Relaxed point defects in Zn2LiAlO4 (Pmn21)

Each is one defect in a periodic cell, named by the atoms that it adds and removes. Nearby atoms may have rearranged, and its site needn't be the most stable one. Unless it was free, the lattice is the bulk crystal's, which may come from another functional.

Zn in place of one Li atom (Al20Li19O80Zn41, charge +1), relaxed in r2SCAN+rVV10:
160
Lattice="-12.6826 0 0 -6.3413 -5.4051 10.0925 -6.3413 10.8102 5.0463" pbc="T T T"
O -9.511 -0.755 1.942
O -3.17 -0.755 1.933
O -14.394 1.742 1.953
O -10.975 1.733 1.957
O -8.047 1.733 1.957
O -4.628 1.742 1.953
Zn -11.107 3.61 2.446
Zn -7.918 3.61 2.446
Li -12.691 0.878 2.487
Al -9.511 0.908 2.511
Li -6.331 0.878 2.487
Al -3.17 0.909 2.512
Zn -14.292 3.624 2.497
Zn -4.733 3.624 2.498
O -15.853 0.93 4.278
O -9.511 0.952 4.279
O -15.853 6.33 4.286
O -9.512 6.345 4.284
O -14.149 -1.748 4.483
O -11.226 -1.74 4.478
O -7.799 -1.74 4.478
O -4.877 -1.749 4.483
O -12.695 0.746 4.455
O -6.328 0.746 4.455
O -14.13 3.652 4.473
O -11.212 3.661 4.477
O -7.812 3.661 4.476
O -4.895 3.652 4.473
O -12.673 6.154 4.459
O -6.351 6.154 4.459
O -17.569 9.066 4.484
O -14.138 9.066 4.484
O -11.216 9.078 4.474
O -7.808 9.078 4.474
Li -15.854 -0.89 5.024
Al -12.688 -0.922 5.041
Li -9.513 -0.894 5.012
Al -6.336 -0.921 5.041
Zn -11.127 1.722 5.038
Zn -7.897 1.723 5.038
Zn -14.267 1.767 5.037
Zn -4.757 1.767 5.038
Li -15.854 4.504 5.01
Al -12.701 4.5 5.044
Zn -9.512 4.504 5.015
Al -6.324 4.499 5.044
Zn -17.444 7.184 5.029
Zn -14.263 7.184 5.029
Zn -11.144 7.221 5.041
Zn -7.88 7.222 5.041
Li -15.854 9.918 5.02
Al -12.682 9.902 5.04
Li -9.512 9.94 5.015
Al -6.343 9.903 5.04
O -12.685 -0.932 6.806
O -6.338 -0.932 6.806
O -12.674 4.468 6.802
O -6.351 4.468 6.802
O -19.028 9.867 6.803
O -12.677 9.867 6.803
O -14.394 -3.657 7.016
O -10.971 -3.658 6.997
O -8.051 -3.658 6.998
O -4.628 -3.657 7.016
O -15.853 -0.745 6.991
O -9.512 -0.74 6.978
O -17.311 1.748 7.009
O -14.394 1.748 7.009
O -10.967 1.754 6.997
O -8.054 1.753 6.997
O -9.512 4.646 6.989
O -15.853 4.652 6.974
O -17.317 7.143 6.998
O -14.39 7.142 6.998
O -10.967 7.141 6.999
O -8.057 7.141 6.998
Zn -11.082 -1.776 7.549
Zn -7.941 -1.776 7.55
Li -12.686 0.886 7.544
Li -6.336 0.886 7.544
Li -19.021 6.296 7.547
Li -12.685 6.296 7.547
Zn -17.423 -1.771 7.564
Zn -14.283 -1.771 7.564
Al -15.852 0.916 7.573
Al -9.511 0.916 7.566
Zn -17.419 3.633 7.561
Zn -14.287 3.632 7.561
Zn -11.123 3.606 7.603
Zn -7.9 3.606 7.604
Al -15.853 6.317 7.554
Al -9.512 6.335 7.582
Zn -17.428 9.029 7.553
Zn -14.277 9.028 7.553
Zn -11.082 9.039 7.562
Zn -7.941 9.038 7.562
O -15.853 -4.471 9.337
O -9.512 -4.464 9.32
O -15.853 0.943 9.341
O -9.512 0.948 9.327
O -15.854 6.343 9.317
O -9.513 6.331 9.335
O -12.678 -4.652 9.507
O -6.346 -4.652 9.507
O -17.564 -1.738 9.542
O -14.144 -1.737 9.542
O -11.221 -1.736 9.523
O -7.805 -1.735 9.524
O -19.029 0.76 9.509
O -12.678 0.76 9.509
O -20.489 3.668 9.547
O -17.57 3.67 9.528
O -14.136 3.67 9.528
O -11.217 3.668 9.547
O -19.029 6.161 9.507
O -12.678 6.161 9.506
Zn -17.456 -3.633 10.065
Zn -14.251 -3.633 10.065
Zn -11.106 -3.624 10.071
Zn -7.918 -3.624 10.071
Al -19.031 -0.906 10.082
Li -15.854 -0.882 10.068
Al -12.677 -0.906 10.082
Li -9.513 -0.881 10.059
Zn -20.598 1.775 10.098
Zn -17.458 1.786 10.074
Zn -14.249 1.786 10.074
Zn -11.108 1.775 10.098
Al -19.023 4.504 10.096
Li -15.853 4.525 10.057
Al -12.683 4.504 10.096
Li -9.512 4.52 10.091
Zn -20.596 7.181 10.095
Zn -17.449 7.182 10.072
Zn -14.259 7.182 10.072
Zn -11.112 7.181 10.095
O -19.034 -0.925 11.852
O -12.673 -0.925 11.852
O -19.026 4.477 11.857
O -12.679 4.477 11.857
O -9.513 -0.748 12.026
O -22.194 4.658 12.041
O -15.852 4.661 12.021
O -15.854 -0.756 12.067
O -20.735 1.746 12.063
O -14.392 1.75 12.056
O -10.97 1.746 12.063
O -17.313 1.75 12.056
Al -22.194 0.912 12.615
Li -19.027 0.898 12.585
Al -15.852 0.926 12.585
Li -12.678 0.898 12.585
Zn -20.623 3.634 12.608
Zn -17.422 3.647 12.593
Zn -14.283 3.647 12.593
Zn -11.082 3.635 12.608
Al -22.194 6.32 12.619
Li -19.021 6.301 12.589
Al -15.852 6.325 12.601
Li -12.684 6.301 12.589

Li in place of one Zn atom (Al20Li21O80Zn39, charge -1), relaxed in r2SCAN+rVV10:
160
Lattice="-12.6826 0 0 -6.3413 -5.4051 10.0925 -6.3413 10.8102 5.0463" pbc="T T T"
O -12.679 -0.936 1.749
O -6.344 -0.938 1.763
O -9.518 -0.747 1.93
O -3.164 -0.747 1.946
O -10.967 1.741 1.936
O -14.391 1.743 1.959
O -8.059 1.737 1.958
O -4.629 1.74 1.962
Li -12.662 0.894 2.537
Li -6.351 0.891 2.507
Al -3.164 0.918 2.528
Zn -14.268 3.627 2.526
Zn -7.952 3.619 2.517
Zn -4.743 3.627 2.513
Al -9.527 0.915 2.555
Zn -11.087 3.595 2.588
O -9.525 0.928 4.292
O -15.846 0.951 4.289
O -15.859 6.345 4.272
O -9.51 6.342 4.282
O -11.228 -1.756 4.485
O -14.135 -1.745 4.489
O -7.802 -1.74 4.488
O -4.883 -1.736 4.483
O -12.669 0.751 4.452
O -6.345 0.76 4.473
O -14.151 3.674 4.492
O -11.217 3.674 4.51
O -7.796 3.665 4.485
O -4.879 3.667 4.485
O -12.694 6.162 4.466
O -6.341 6.157 4.46
O -17.564 9.064 4.469
O -14.144 9.065 4.481
O -11.224 9.063 4.487
O -7.8 9.064 4.476
Li -15.843 -0.875 5.016
Al -12.671 -0.88 5.038
Al -6.344 -0.903 5.043
Li -9.53 -0.844 5.017
Zn -14.188 1.766 5.021
Li -11.102 1.774 5.034
Zn -7.974 1.767 5.027
Zn -4.767 1.777 5.033
Li -15.85 4.518 5.02
Al -12.666 4.481 5.042
Li -9.539 4.489 5.018
Al -6.343 4.491 5.042
Zn -17.452 7.181 5.032
Zn -14.26 7.174 5.035
Zn -11.116 7.165 5.032
Zn -7.916 7.177 5.034
Li -15.857 9.925 5.019
Al -12.685 9.894 5.044
Li -9.51 9.919 5.026
Al -6.339 9.895 5.034
O -12.684 -0.954 6.808
O -6.34 -0.941 6.807
O -12.693 4.494 6.813
O -6.342 4.471 6.808
O -14.393 -3.672 7.001
O -10.97 -3.672 7.012
O -8.052 -3.667 7.008
O -4.629 -3.667 6.996
O -15.852 -0.753 6.983
O -9.506 -0.763 6.995
O -17.316 1.742 7.009
O -14.401 1.745 7.005
O -10.982 1.726 7.011
O -8.045 1.737 7.014
O -15.86 4.659 6.987
O -9.509 4.663 6.992
O -17.315 7.154 7.004
O -14.404 7.158 7.01
O -10.97 7.155 7.007
O -8.051 7.155 7.006
Li -12.655 0.9 7.503
Al -9.533 0.919 7.541
Li -6.346 0.884 7.542
Zn -14.277 3.627 7.541
Zn -11.09 3.582 7.488
Zn -7.95 3.62 7.548
Li -19.024 6.294 7.544
Li -12.686 6.299 7.541
Zn -17.423 -1.778 7.552
Zn -14.279 -1.78 7.551
Zn -11.082 -1.772 7.551
Zn -7.941 -1.774 7.562
Al -15.852 0.912 7.56
Zn -17.427 3.626 7.556
Al -15.859 6.32 7.568
Al -9.512 6.321 7.565
Zn -17.424 9.047 7.568
Zn -14.296 9.05 7.565
Zn -11.081 9.04 7.558
Zn -7.927 9.043 7.57
O -15.853 -4.478 9.314
O -9.509 -4.474 9.332
O -15.853 0.928 9.327
O -9.503 0.92 9.322
O -15.856 6.339 9.333
O -9.51 6.348 9.33
O -12.684 -4.658 9.511
O -6.339 -4.661 9.493
O -14.146 -1.752 9.527
O -11.227 -1.751 9.53
O -7.793 -1.752 9.533
O -17.563 -1.749 9.518
O -19.018 0.741 9.512
O -12.687 0.741 9.502
O -20.481 3.657 9.529
O -17.562 3.657 9.532
O -14.146 3.661 9.523
O -11.225 3.667 9.504
O -19.022 6.148 9.51
O -12.688 6.159 9.509
Zn -11.105 1.778 10.034
Li -9.517 4.513 10.045
Zn -17.445 -3.634 10.081
Zn -14.268 -3.638 10.088
Zn -11.109 -3.635 10.082
Zn -7.905 -3.637 10.085
Al -19.016 -0.923 10.096
Li -15.859 -0.898 10.071
Al -12.688 -0.919 10.087
Li -9.509 -0.895 10.059
Zn -20.599 1.764 10.064
Zn -17.448 1.767 10.079
Zn -14.252 1.771 10.068
Al -19.024 4.485 10.088
Li -15.851 4.515 10.064
Al -12.678 4.488 10.071
Zn -20.589 7.187 10.076
Zn -17.456 7.185 10.085
Zn -14.26 7.187 10.081
Zn -11.113 7.185 10.071
O -12.683 4.463 11.84
O -19.012 -0.949 11.856
O -12.686 -0.946 11.852
O -19.022 4.463 11.854
O -15.862 -0.76 12.032
O -9.509 -0.759 12.03
O -20.733 1.737 12.045
O -14.395 1.736 12.045
O -10.97 1.737 12.027
O -22.193 4.647 12.019
O -15.852 4.648 12.033
O -17.312 1.739 12.054
Al -22.197 0.908 12.598
Li -19.021 0.872 12.592
Al -15.854 0.9 12.61
Li -12.681 0.88 12.58
Zn -20.624 3.62 12.6
Zn -17.423 3.622 12.607
Zn -14.276 3.619 12.595
Zn -11.085 3.619 12.587
Al -22.195 6.311 12.599
Li -19.024 6.29 12.591
Al -15.851 6.312 12.615
Li -12.681 6.288 12.578

Zn in place of one Al atom (Al19Li20O80Zn41, charge -1), relaxed in r2SCAN+rVV10:
160
Lattice="-12.6826 0 0 -6.3413 -5.4051 10.0925 -6.3413 10.8102 5.0463" pbc="T T T"
O -6.341 -0.939 1.754
O -9.511 -0.763 1.935
O -3.171 -0.764 1.935
O -14.394 1.722 1.966
O -10.97 1.722 1.966
O -8.05 1.735 1.956
O -4.632 1.734 1.955
Li -12.682 0.888 2.495
Al -9.51 0.903 2.512
Li -6.341 0.884 2.488
Al -3.171 0.903 2.512
Zn -14.278 3.623 2.495
Zn -11.09 3.623 2.494
Zn -7.942 3.622 2.508
Zn -4.742 3.622 2.508
O -15.854 0.924 4.275
O -9.511 0.924 4.275
O -15.857 6.338 4.286
O -9.51 6.338 4.286
O -14.142 -1.747 4.482
O -11.225 -1.747 4.481
O -7.8 -1.745 4.471
O -4.885 -1.745 4.471
O -12.683 0.742 4.465
O -6.341 0.748 4.452
O -14.159 3.653 4.502
O -11.208 3.652 4.502
O -7.8 3.658 4.481
O -4.885 3.657 4.481
O -6.342 6.147 4.465
O -12.683 6.162 4.487
O -17.566 9.057 4.484
O -14.14 9.063 4.482
O -11.226 9.063 4.482
O -7.799 9.057 4.484
Li -15.857 -0.893 5.012
Al -12.683 -0.918 5.048
Li -9.51 -0.893 5.012
Al -6.342 -0.915 5.035
Zn -14.258 1.771 5.028
Zn -11.107 1.771 5.028
Zn -7.919 1.769 5.022
Zn -4.764 1.768 5.022
Li -15.857 4.511 5.019
Al -12.684 4.48 5.021
Li -9.511 4.511 5.019
Al -6.342 4.483 5.044
Zn -17.454 7.174 5.031
Zn -14.257 7.176 5.029
Zn -11.11 7.176 5.029
Zn -7.912 7.174 5.031
Li -15.853 9.907 5.018
Al -12.683 9.9 5.036
Li -9.513 9.907 5.018
Al -6.341 9.892 5.043
O -12.683 -0.948 6.81
O -6.341 -0.944 6.793
O -12.683 4.466 6.797
O -6.342 4.465 6.808
O -19.024 9.865 6.808
O -14.398 -3.661 7.01
O -10.966 -3.661 7.009
O -8.053 -3.674 6.989
O -4.629 -3.673 6.989
O -15.849 -0.742 6.961
O -9.516 -0.742 6.961
O -17.298 1.749 6.983
O -14.386 1.74 7.004
O -10.977 1.74 7.004
O -8.066 1.75 6.983
O -15.86 4.652 6.986
O -9.507 4.652 6.986
O -17.315 7.144 7.003
O -14.4 7.146 7.003
O -10.966 7.146 7.003
O -8.05 7.144 7.004
Li -12.682 0.88 7.545
Li -6.34 0.898 7.526
Zn -14.279 3.626 7.543
Zn -11.087 3.626 7.543
Li -19.024 6.287 7.545
Li -12.683 6.288 7.527
Zn -17.43 -1.772 7.581
Zn -14.298 -1.769 7.563
Zn -11.068 -1.769 7.563
Zn -7.935 -1.772 7.581
Al -15.85 0.911 7.56
Al -9.513 0.912 7.56
Zn -17.429 3.617 7.572
Zn -7.937 3.618 7.572
Al -15.856 6.313 7.562
Al -9.51 6.313 7.562
Zn -17.425 9.03 7.559
Zn -14.278 9.029 7.551
Zn -11.087 9.03 7.551
Zn -7.939 9.03 7.559
O -15.843 -4.509 9.326
O -9.523 -4.51 9.326
O -15.845 0.951 9.324
O -9.52 0.952 9.323
O -15.852 6.35 9.324
O -9.514 6.35 9.324
O -19.024 0.933 9.411
O -12.683 -4.652 9.51
O -6.341 -4.669 9.509
O -17.403 -1.801 9.502
O -7.965 -1.802 9.502
O -14.135 -1.744 9.529
O -11.232 -1.745 9.529
O -12.683 0.752 9.515
O -20.498 3.706 9.536
O -17.55 3.706 9.536
O -14.141 3.669 9.521
O -11.224 3.668 9.521
O -19.024 6.173 9.51
O -12.683 6.157 9.494
Zn -17.45 -3.625 10.076
Zn -14.27 -3.629 10.07
Zn -11.096 -3.629 10.07
Zn -7.916 -3.626 10.077
Zn -19.025 -0.881 10.087
Li -15.85 -0.88 10.07
Al -12.684 -0.913 10.09
Li -9.519 -0.882 10.071
Zn -20.592 1.785 10.08
Zn -17.456 1.785 10.08
Zn -14.257 1.783 10.078
Zn -11.109 1.783 10.078
Al -19.024 4.506 10.089
Li -15.845 4.529 10.062
Al -12.683 4.496 10.08
Li -9.521 4.529 10.062
Zn -20.602 7.179 10.085
Zn -17.447 7.18 10.085
Zn -14.253 7.183 10.077
Zn -11.113 7.183 10.077
O -12.682 4.47 11.845
O -12.683 -0.938 11.855
O -19.023 4.478 11.856
O -19.025 -0.894 12.036
O -9.528 -0.75 12.041
O -15.839 -0.75 12.041
O -22.2 4.651 12.024
O -15.846 4.651 12.024
O -14.386 1.744 12.054
O -10.978 1.745 12.054
O -20.75 1.755 12.06
O -17.297 1.756 12.06
Al -22.199 0.91 12.612
Li -19.023 0.897 12.602
Al -15.849 0.911 12.612
Li -12.682 0.883 12.59
Zn -20.626 3.635 12.598
Zn -17.421 3.636 12.599
Zn -14.28 3.63 12.603
Zn -11.084 3.63 12.603
Al -22.2 6.313 12.611
Li -19.024 6.301 12.591
Al -15.847 6.313 12.611
Li -12.682 6.299 12.592
